Relaxed structures: P63mc BeO(10-10) on P4mm BaTiO3(210)

6 cells of BeO(10-10) on 2 of BaTiO3(210), with [1-210] along [001]; the film is strained by +1.8% and +0.1% in the plane and −0.3% along its normal. The learned potential PET-MAD placed the film on the substrate, for up to three pairs of terminations. DFT then relaxed up to 6 Å on each side of the interface, with the rest of the substrate held and the rest of the film rigid, and the same atoms of each slab alone.

The interface (22 Ba, 84 Be, 150 O and 22 Ti atoms), relaxed in r2SCAN+rVV10:
278
Lattice="8.0758 0 0 0 8.891 0 0 0 50.4" pbc="T T F"
O 1.963 1.147 7.664
O 6.001 1.147 7.664
Ba 4.011 5.435 7.796
Ba 8.049 5.435 7.796
O 3.969 2.899 8.452
O 8.007 2.899 8.452
O 1.975 7.042 8.518
O 6.013 7.042 8.518
Ti 2.055 2.573 8.641
Ti 6.093 2.573 8.641
Ba 0.012 0.02 9.095
Ba 4.05 0.02 9.095
O 1.955 4.552 9.251
O 5.993 4.552 9.251
Ti 2.047 6.312 10.227
Ti 6.085 6.312 10.227
O 1.974 1.81 10.303
O 6.012 1.81 10.303
O 3.962 6.265 10.259
O 8 6.265 10.259
O 1.954 8.04 11.145
O 5.992 8.04 11.145
Ba 0.009 3.605 11.198
Ba 4.047 3.605 11.198
O 3.939 0.886 12.025
O 7.977 0.886 12.025
Ti 2.115 0.859 12.064
Ti 6.153 0.859 12.064
O 1.971 5.321 12.065
O 6.009 5.321 12.065
O 1.974 2.667 12.934
O 6.012 2.667 12.934
Ba 0.013 7.113 12.934
Ba 4.051 7.113 12.934
O 1.974 0 13.823
O 6.012 0 13.823
Ti 2.087 4.446 13.823
O 3.953 4.446 13.823
Ti 6.125 4.446 13.823
O 7.991 4.446 13.823
Ba 0.013 1.778 14.713
Ba 4.051 1.778 14.713
O 1.974 6.224 14.713
O 6.012 6.224 14.713
O 1.974 3.556 15.602
O 6.012 3.556 15.602
Ti 2.087 8.002 15.602
O 3.953 8.002 15.602
Ti 6.125 8.002 15.602
O 7.991 8.002 15.602
O 1.974 0.889 16.491
O 6.012 0.889 16.491
Ba 0.013 5.335 16.491
Ba 4.051 5.335 16.491
Ti 2.087 2.667 17.38
O 3.953 2.667 17.38
Ti 6.125 2.667 17.38
O 7.991 2.667 17.38
O 1.974 7.113 17.38
O 6.012 7.113 17.38
Ba 0.013 0 18.269
Ba 4.051 0 18.269
O 1.974 4.446 18.269
O 6.012 4.446 18.269
O 1.974 1.778 19.158
O 6.012 1.778 19.158
Ti 2.087 6.224 19.158
O 3.953 6.224 19.158
Ti 6.125 6.224 19.158
O 7.991 6.224 19.158
Ba 0.013 3.556 20.047
Ba 4.051 3.556 20.047
O 1.974 8.002 20.047
O 6.012 8.002 20.047
Ti 2.087 0.889 20.936
O 3.953 0.889 20.936
Ti 6.125 0.889 20.936
O 7.991 0.889 20.936
O 1.974 5.335 20.936
O 6.012 5.335 20.936
O 6.008 2.673 21.793
O 2.02 2.698 21.944
Ba 8.024 7.139 21.87
Ba 4.075 7.16 21.855
Ti 1.968 4.528 22.554
O 1.952 8.859 22.62
O 6.023 0.006 22.667
O 0.138 4.426 22.801
O 3.966 4.395 22.837
Ti 5.902 4.4 22.79
Ba 7.989 1.727 23.517
Ba 4.059 1.723 23.7
O 5.982 6.205 23.69
O 2.018 6.039 23.841
O 6.171 3.628 24.339
O 3.929 7.981 24.41
O 7.97 7.837 24.548
Ti 2.139 7.849 24.635
Ti 6.13 7.861 24.623
O 1.853 0.892 25.131
O 6.068 0.857 25.178
Ba 8.002 5.274 25.509
Ba 4.102 5.296 25.704
O 2.184 7.348 26.394
O 5.814 7.302 26.378
O 2.567 3.076 26.542
O 7.993 2.642 26.574
Ti 1.582 1.649 26.685
Ti 6.317 1.67 26.703
O 5.197 2.97 26.679
Be 2.551 7.759 27.919
Be 5.411 7.755 27.903
O 2.551 0.604 28.087
O 5.392 0.579 28.105
Be 8.002 3.376 28.147
Be 2.663 3.492 28.139
O 8.01 0.546 28.156
Be 5.239 3.467 28.197
O 2.639 5.043 28.208
O 5.304 5.028 28.222
O 8.007 4.956 28.159
Be 8.008 7.883 28.389
O 3.975 7.286 28.716
Be 3.968 1.138 28.818
Be 1.28 5.542 28.844
Be 6.662 5.538 28.849
O 1.277 2.746 28.868
O 6.653 2.74 28.88
O 3.94 2.794 28.918
Be 3.968 5.603 28.877
O 1.26 7.245 28.878
O 6.683 7.24 28.883
Be 1.271 1.086 29.023
Be 6.666 1.076 29.027
Be 3.967 7.784 30.34
O 3.963 0.561 30.398
Be 1.276 3.351 30.449
O 1.274 0.54 30.493
O 6.661 0.537 30.498
Be 6.652 3.349 30.455
Be 3.955 3.354 30.45
O 1.27 5 30.457
O 3.964 5.022 30.474
O 6.664 4.999 30.459
Be 1.297 7.745 30.461
Be 6.638 7.744 30.463
Be 2.64 1.11 31.219
Be 5.289 1.107 31.218
O 2.612 2.779 31.218
O 5.31 2.776 31.215
O 8.002 2.773 31.21
Be 5.309 5.549 31.207
Be 8.005 5.541 31.21
Be 2.622 5.551 31.207
O 2.637 7.23 31.192
O 5.294 7.229 31.191
O 8.006 7.223 31.216
Be 8.005 1.111 31.252
O 2.618 0.559 32.764
O 5.31 0.559 32.764
O 8.002 0.559 32.764
Be 2.618 3.336 32.763
Be 5.309 3.336 32.763
Be 8.001 3.336 32.763
O 2.618 5.005 32.764
O 5.31 5.005 32.764
O 8.002 5.005 32.764
Be 2.618 7.782 32.763
Be 5.309 7.782 32.763
Be 8.001 7.782 32.763
Be 1.271 1.113 33.536
Be 3.963 1.113 33.536
Be 6.655 1.113 33.536
O 1.272 2.782 33.535
O 3.964 2.782 33.535
O 6.656 2.782 33.535
Be 1.271 5.559 33.536
Be 3.963 5.559 33.536
Be 6.655 5.559 33.536
O 1.272 7.228 33.535
O 3.964 7.228 33.535
O 6.656 7.228 33.535
O 1.272 0.559 35.086
O 3.964 0.559 35.086
O 6.656 0.559 35.086
Be 1.271 3.336 35.084
Be 3.963 3.336 35.084
Be 6.655 3.336 35.084
O 1.272 5.005 35.086
O 3.964 5.005 35.086
O 6.656 5.005 35.086
Be 1.271 7.782 35.084
Be 3.963 7.782 35.084
Be 6.655 7.782 35.084
Be 2.618 1.113 35.857
Be 5.309 1.113 35.857
Be 8.001 1.113 35.857
O 2.618 2.782 35.856
O 5.31 2.782 35.856
O 8.002 2.782 35.856
Be 2.618 5.559 35.857
Be 5.309 5.559 35.857
Be 8.001 5.559 35.857
O 2.618 7.228 35.856
O 5.31 7.228 35.856
O 8.002 7.228 35.856
O 2.618 0.559 37.407
O 5.31 0.559 37.407
O 8.002 0.559 37.407
Be 2.618 3.336 37.405
Be 5.309 3.336 37.405
Be 8.001 3.336 37.405
O 2.618 5.005 37.407
O 5.31 5.005 37.407
O 8.002 5.005 37.407
Be 2.618 7.782 37.405
Be 5.309 7.782 37.405
Be 8.001 7.782 37.405
Be 1.271 1.113 38.178
Be 3.963 1.113 38.178
Be 6.655 1.113 38.178
O 1.272 2.782 38.177
O 3.964 2.782 38.177
O 6.656 2.782 38.177
Be 1.271 5.559 38.178
Be 3.963 5.559 38.178
Be 6.655 5.559 38.178
O 1.272 7.228 38.177
O 3.964 7.228 38.177
O 6.656 7.228 38.177
O 1.272 0.557 39.731
O 3.964 0.557 39.731
O 6.656 0.557 39.731
Be 1.271 3.321 39.734
Be 3.963 3.321 39.734
Be 6.655 3.321 39.734
O 1.272 5.003 39.731
O 3.964 5.003 39.731
O 6.656 5.003 39.731
Be 1.271 7.767 39.734
Be 3.963 7.767 39.734
Be 6.655 7.767 39.734
Be 2.617 1.127 40.452
Be 5.309 1.127 40.452
Be 8.001 1.127 40.452
O 2.616 2.776 40.478
O 5.308 2.776 40.478
O 8 2.776 40.478
Be 2.617 5.572 40.452
Be 5.309 5.572 40.452
Be 8.001 5.572 40.452
O 2.616 7.221 40.478
O 5.308 7.221 40.478
O 8 7.221 40.478
O 2.616 0.555 42.08
O 5.308 0.555 42.08
O 8 0.555 42.08
Be 2.616 3.315 42.134
Be 5.308 3.315 42.134
Be 8 3.315 42.134
O 2.616 5 42.08
O 5.308 5 42.08
O 8 5 42.08
Be 2.616 7.76 42.134
Be 5.308 7.76 42.134
Be 8 7.76 42.134
Be 1.27 1.257 42.54
Be 3.962 1.257 42.54
Be 6.654 1.257 42.54
Be 1.27 5.702 42.54
Be 3.962 5.702 42.54
Be 6.654 5.702 42.54
O 1.27 2.747 42.754
O 3.962 2.747 42.754
O 6.654 2.747 42.754
O 1.27 7.193 42.754
O 3.962 7.193 42.754
O 6.654 7.193 42.754

The strained slab of P63mc BeO(10-10) alone (84 Be and 84 O atoms), relaxed in r2SCAN+rVV10:
168
Lattice="8.0758 0 0 0 8.891 0 0 0 28" pbc="T T F"
O 2.61 0.547 6.708
O 5.302 0.547 6.708
O 7.994 0.547 6.708
O 2.61 4.992 6.708
O 5.302 4.992 6.708
O 7.994 4.992 6.708
Be 2.61 3.504 6.913
Be 5.302 3.503 6.913
Be 7.994 3.504 6.913
Be 2.61 7.949 6.913
Be 5.302 7.949 6.913
Be 7.994 7.949 6.913
Be 1.264 1.116 7.32
Be 3.956 1.116 7.32
Be 6.648 1.116 7.32
Be 1.264 5.561 7.32
Be 3.956 5.561 7.32
Be 6.648 5.561 7.32
O 1.264 2.805 7.379
O 3.956 2.805 7.379
O 6.648 2.805 7.379
O 1.264 7.251 7.379
O 3.956 7.251 7.379
O 6.648 7.251 7.379
O 1.265 0.575 8.989
O 3.957 0.575 8.989
O 6.649 0.575 8.989
Be 1.265 3.37 9.011
Be 3.957 3.37 9.011
Be 6.648 3.37 9.011
O 1.265 5.021 8.989
O 3.957 5.02 8.989
O 6.649 5.02 8.989
Be 1.265 7.816 9.011
Be 3.957 7.815 9.011
Be 6.648 7.815 9.011
Be 2.611 1.117 9.731
Be 5.303 1.117 9.731
Be 7.995 1.117 9.731
O 2.611 2.803 9.736
O 5.303 2.803 9.736
O 7.994 2.803 9.736
Be 2.611 5.562 9.731
Be 5.303 5.562 9.731
Be 7.995 5.562 9.731
O 2.611 7.248 9.736
O 5.303 7.248 9.736
O 7.995 7.248 9.736
O 2.611 0.58 11.294
O 5.303 0.58 11.294
O 7.995 0.58 11.294
Be 2.611 3.357 11.293
Be 5.303 3.357 11.293
Be 7.995 3.357 11.293
O 2.611 5.026 11.294
O 5.303 5.026 11.294
O 7.995 5.026 11.294
Be 2.611 7.802 11.293
Be 5.303 7.802 11.293
Be 7.995 7.802 11.293
Be 1.265 1.134 12.066
Be 3.957 1.134 12.066
Be 6.649 1.134 12.066
O 1.265 2.803 12.065
O 3.957 2.803 12.065
O 6.649 2.803 12.065
Be 1.265 5.58 12.066
Be 3.957 5.58 12.066
Be 6.649 5.58 12.066
O 1.265 7.249 12.065
O 3.957 7.249 12.065
O 6.649 7.249 12.065
O 1.265 0.58 13.615
O 3.957 0.58 13.615
O 6.649 0.58 13.615
Be 1.265 3.357 13.614
Be 3.957 3.357 13.614
Be 6.649 3.357 13.614
O 1.265 5.026 13.615
O 3.957 5.026 13.615
O 6.649 5.026 13.615
Be 1.265 7.802 13.614
Be 3.957 7.802 13.614
Be 6.649 7.802 13.614
Be 2.611 1.134 14.387
Be 5.303 1.134 14.387
Be 7.995 1.134 14.387
O 2.611 2.803 14.386
O 5.303 2.803 14.386
O 7.995 2.803 14.386
Be 2.611 5.58 14.387
Be 5.303 5.58 14.387
Be 7.995 5.58 14.387
O 2.611 7.249 14.386
O 5.303 7.249 14.386
O 7.995 7.249 14.386
O 2.611 0.58 15.936
O 5.303 0.58 15.936
O 7.995 0.58 15.936
Be 2.611 3.357 15.935
Be 5.303 3.357 15.935
Be 7.995 3.357 15.935
O 2.611 5.026 15.936
O 5.303 5.026 15.936
O 7.995 5.026 15.936
Be 2.611 7.802 15.935
Be 5.303 7.802 15.935
Be 7.995 7.802 15.935
Be 1.265 1.134 16.708
Be 3.957 1.134 16.708
Be 6.649 1.134 16.708
O 1.265 2.803 16.707
O 3.957 2.803 16.707
O 6.649 2.803 16.707
Be 1.265 5.58 16.708
Be 3.957 5.58 16.708
Be 6.649 5.58 16.708
O 1.265 7.249 16.707
O 3.957 7.249 16.707
O 6.649 7.249 16.707
O 1.265 0.578 18.261
O 3.957 0.578 18.261
O 6.649 0.578 18.261
Be 1.264 3.342 18.264
Be 3.956 3.342 18.264
Be 6.648 3.342 18.264
O 1.265 5.023 18.261
O 3.957 5.023 18.261
O 6.649 5.023 18.261
Be 1.264 7.788 18.264
Be 3.956 7.788 18.264
Be 6.648 7.788 18.264
Be 2.611 1.147 18.982
Be 5.303 1.147 18.982
Be 7.995 1.147 18.982
O 2.61 2.796 19.008
O 5.302 2.796 19.008
O 7.994 2.796 19.008
Be 2.611 5.593 18.982
Be 5.303 5.593 18.982
Be 7.995 5.593 18.982
O 2.61 7.242 19.008
O 5.302 7.242 19.008
O 7.994 7.242 19.008
O 2.61 0.576 20.61
O 5.301 0.576 20.61
O 7.993 0.576 20.61
O 2.61 5.021 20.61
O 5.301 5.021 20.61
O 7.993 5.021 20.61
Be 2.61 3.336 20.664
Be 5.302 3.336 20.664
Be 7.994 3.336 20.664
Be 2.61 7.781 20.664
Be 5.302 7.781 20.664
Be 7.994 7.781 20.664
Be 1.263 1.278 21.07
Be 3.955 1.278 21.07
Be 6.647 1.278 21.07
Be 1.263 5.723 21.07
Be 3.955 5.723 21.07
Be 6.647 5.723 21.07
O 1.264 2.768 21.283
O 3.955 2.768 21.283
O 6.647 2.768 21.283
O 1.264 7.213 21.283
O 3.955 7.213 21.283
O 6.647 7.213 21.283

The interface (22 Ba, 84 Be, 150 O and 22 Ti atoms), relaxed in r2SCAN+rVV10:
278
Lattice="8.0758 0 0 0 8.891 0 0 0 50.4" pbc="T T F"
O 3.878 2.6 7.432
O 7.916 2.6 7.432
Ti 2.057 2.871 7.864
Ti 6.095 2.871 7.864
O 1.995 7.292 7.876
O 6.033 7.292 7.876
Ba 4.03 8.812 8.513
Ba 8.068 8.812 8.513
O 1.975 4.438 8.611
O 6.013 4.438 8.611
O 1.952 1.781 9.266
O 5.99 1.781 9.266
Ti 2.083 6.333 9.321
Ti 6.121 6.333 9.321
O 3.945 6.262 9.546
O 7.983 6.262 9.546
O 1.95 8.058 10.423
O 5.988 8.058 10.423
Ba 0.004 3.646 10.453
Ba 4.042 3.646 10.453
O 3.93 0.906 11.217
O 7.968 0.906 11.217
Ti 2.094 0.82 11.354
Ti 6.132 0.82 11.354
O 1.968 5.273 11.367
O 6.005 5.273 11.367
O 1.96 2.625 12.14
O 5.998 2.625 12.14
Ba 0.011 7.054 12.135
Ba 4.049 7.054 12.135
O 1.974 0 13.067
O 6.012 0 13.067
Ti 2.087 4.446 13.067
O 3.953 4.446 13.067
Ti 6.125 4.446 13.067
O 7.991 4.446 13.067
Ba 0.013 1.778 13.957
Ba 4.051 1.778 13.957
O 1.974 6.224 13.957
O 6.012 6.224 13.957
O 1.974 3.556 14.845
O 6.012 3.556 14.845
Ti 2.087 8.002 14.845
O 3.953 8.002 14.845
Ti 6.125 8.002 14.845
O 7.991 8.002 14.845
O 1.974 0.889 15.735
O 6.012 0.889 15.735
Ba 0.013 5.335 15.735
Ba 4.051 5.335 15.735
Ti 2.087 2.667 16.624
O 3.953 2.667 16.624
Ti 6.125 2.667 16.624
O 7.991 2.667 16.624
O 1.974 7.113 16.624
O 6.012 7.113 16.624
Ba 0.013 0 17.513
Ba 4.051 0 17.513
O 1.974 4.446 17.513
O 6.012 4.446 17.513
O 1.974 1.778 18.402
O 6.012 1.778 18.402
Ti 2.087 6.224 18.402
O 3.953 6.224 18.402
Ti 6.125 6.224 18.402
O 7.991 6.224 18.402
Ba 0.013 3.556 19.291
Ba 4.051 3.556 19.291
O 1.974 8.002 19.291
O 6.012 8.002 19.291
Ti 2.087 0.889 20.18
O 3.953 0.889 20.18
Ti 6.125 0.889 20.18
O 7.991 0.889 20.18
O 1.974 5.335 20.18
O 6.012 5.335 20.18
O 1.968 2.694 21.098
O 6.013 2.696 21.1
Ba 0.014 7.13 21.079
Ba 4.051 7.128 21.082
O 1.973 0.043 21.925
O 6.01 0.045 21.924
Ti 2.127 4.481 21.94
Ti 6.153 4.483 21.941
O 3.933 4.448 21.96
O 7.965 4.454 21.985
Ba 0.009 1.732 22.783
Ba 4.053 1.738 22.754
O 1.947 6.225 22.832
O 5.999 6.23 22.824
O 3.958 7.988 23.731
O 7.99 7.958 23.718
O 1.937 3.676 23.804
O 6.001 3.693 23.826
Ti 6.099 7.848 23.76
Ti 2.078 7.854 23.761
O 1.911 0.83 24.72
O 6.027 0.845 24.725
Ba 0.028 5.337 25.084
O 3.946 2.452 25.276
Ti 2.084 2.639 25.286
Ti 6.101 2.646 25.302
Ba 4.046 5.307 25.418
O 7.987 2.581 25.463
O 1.973 7.162 25.47
O 6.031 7.163 25.469
Ba 4.015 0.044 26.228
Ba 8.057 8.886 26.233
O 2.136 3.695 26.764
O 5.734 3.653 26.77
Be 2.517 3.129 28.215
Be 5.333 3.114 28.222
O 2.573 1.471 28.346
O 5.278 1.467 28.362
O 7.965 5.938 28.359
O 2.592 5.962 28.43
O 5.257 5.96 28.417
O 7.963 1.506 28.454
Be 7.963 3.037 28.615
Be 2.569 7.42 28.73
Be 5.282 7.415 28.743
Be 7.961 7.37 28.803
O 3.925 3.688 29.023
Be 1.244 5.331 29.008
Be 3.924 5.326 29.04
Be 6.608 5.328 29.001
Be 1.262 0.993 29.109
Be 3.923 1.045 29.101
Be 6.591 0.988 29.111
O 1.214 3.696 29.15
O 1.221 8.139 29.125
O 3.925 8.149 29.111
O 6.627 8.137 29.13
O 6.637 3.696 29.152
Be 3.925 3.175 30.613
O 1.242 1.487 30.706
O 3.923 1.497 30.689
O 6.61 1.486 30.708
Be 1.25 3.167 30.7
Be 6.6 3.166 30.701
O 1.227 5.945 30.701
O 3.925 5.935 30.71
O 6.622 5.944 30.699
Be 1.237 7.581 30.777
Be 3.925 7.577 30.759
Be 6.613 7.58 30.779
O 2.59 3.713 31.449
O 5.261 3.713 31.45
Be 2.578 5.378 31.45
Be 5.271 5.378 31.45
Be 2.584 0.967 31.457
Be 5.265 0.968 31.456
Be 7.963 0.964 31.457
O 7.963 3.706 31.47
Be 7.963 5.376 31.452
O 2.583 8.159 31.462
O 5.267 8.16 31.463
O 7.963 8.16 31.468
O 2.579 1.49 33.014
O 5.271 1.49 33.014
O 7.963 1.49 33.014
Be 2.579 3.159 33.013
Be 5.271 3.159 33.013
Be 7.963 3.159 33.013
O 2.579 5.935 33.014
O 5.271 5.935 33.014
O 7.963 5.935 33.014
Be 2.579 7.604 33.013
Be 5.271 7.604 33.013
Be 7.963 7.604 33.013
Be 1.233 0.936 33.786
Be 3.925 0.936 33.786
Be 6.617 0.936 33.786
O 1.233 3.712 33.785
O 3.925 3.712 33.785
O 6.617 3.712 33.785
Be 1.233 5.381 33.786
Be 3.925 5.381 33.786
Be 6.617 5.381 33.786
O 1.233 8.158 33.785
O 3.925 8.158 33.785
O 6.617 8.158 33.785
O 1.233 1.49 35.335
O 3.925 1.49 35.335
O 6.617 1.49 35.335
Be 1.233 3.159 35.334
Be 3.925 3.159 35.334
Be 6.617 3.159 35.334
O 1.233 5.935 35.335
O 3.925 5.935 35.335
O 6.617 5.935 35.335
Be 1.233 7.604 35.334
Be 3.925 7.604 35.334
Be 6.617 7.604 35.334
Be 2.579 0.936 36.107
Be 5.271 0.936 36.107
Be 7.963 0.936 36.107
O 2.579 3.712 36.106
O 5.271 3.712 36.106
O 7.963 3.712 36.106
Be 2.579 5.381 36.107
Be 5.271 5.381 36.107
Be 7.963 5.381 36.107
O 2.579 8.158 36.106
O 5.271 8.158 36.106
O 7.963 8.158 36.106
O 2.579 1.49 37.657
O 5.271 1.49 37.657
O 7.963 1.49 37.657
Be 2.579 3.159 37.655
Be 5.271 3.159 37.655
Be 7.963 3.159 37.655
O 2.579 5.935 37.657
O 5.271 5.935 37.657
O 7.963 5.935 37.657
Be 2.579 7.604 37.655
Be 5.271 7.604 37.655
Be 7.963 7.604 37.655
Be 1.233 0.936 38.428
Be 3.925 0.936 38.428
Be 6.617 0.936 38.428
O 1.233 3.712 38.427
O 3.925 3.712 38.427
O 6.617 3.712 38.427
Be 1.233 5.381 38.428
Be 3.925 5.381 38.428
Be 6.617 5.381 38.428
O 1.233 8.158 38.427
O 3.925 8.158 38.427
O 6.617 8.158 38.427
O 1.233 1.492 39.981
O 3.925 1.492 39.981
O 6.617 1.492 39.981
Be 1.232 3.174 39.984
Be 3.924 3.174 39.984
Be 6.616 3.174 39.984
O 1.233 5.938 39.981
O 3.925 5.938 39.981
O 6.617 5.938 39.981
Be 1.232 7.619 39.984
Be 3.924 7.619 39.984
Be 6.616 7.619 39.984
Be 2.579 0.923 40.702
Be 5.271 0.923 40.702
Be 7.963 0.923 40.702
O 2.578 3.719 40.728
O 5.27 3.719 40.728
O 7.962 3.719 40.728
Be 2.579 5.368 40.702
Be 5.271 5.368 40.702
Be 7.963 5.368 40.702
O 2.578 8.165 40.728
O 5.27 8.165 40.728
O 7.962 8.165 40.728
O 2.578 1.494 42.33
O 5.27 1.494 42.33
O 7.962 1.494 42.33
O 2.578 5.94 42.33
O 5.27 5.94 42.33
O 7.962 5.94 42.33
Be 2.578 3.18 42.384
Be 5.27 3.18 42.384
Be 7.962 3.18 42.384
Be 2.578 7.625 42.384
Be 5.27 7.625 42.384
Be 7.962 7.625 42.384
Be 1.231 0.792 42.79
Be 3.923 0.792 42.79
Be 6.615 0.792 42.79
Be 1.231 5.238 42.79
Be 3.923 5.238 42.79
Be 6.615 5.238 42.79
O 1.232 3.748 43.003
O 3.924 3.748 43.003
O 6.615 3.748 43.003
O 1.232 8.193 43.003
O 3.924 8.193 43.003
O 6.615 8.193 43.003
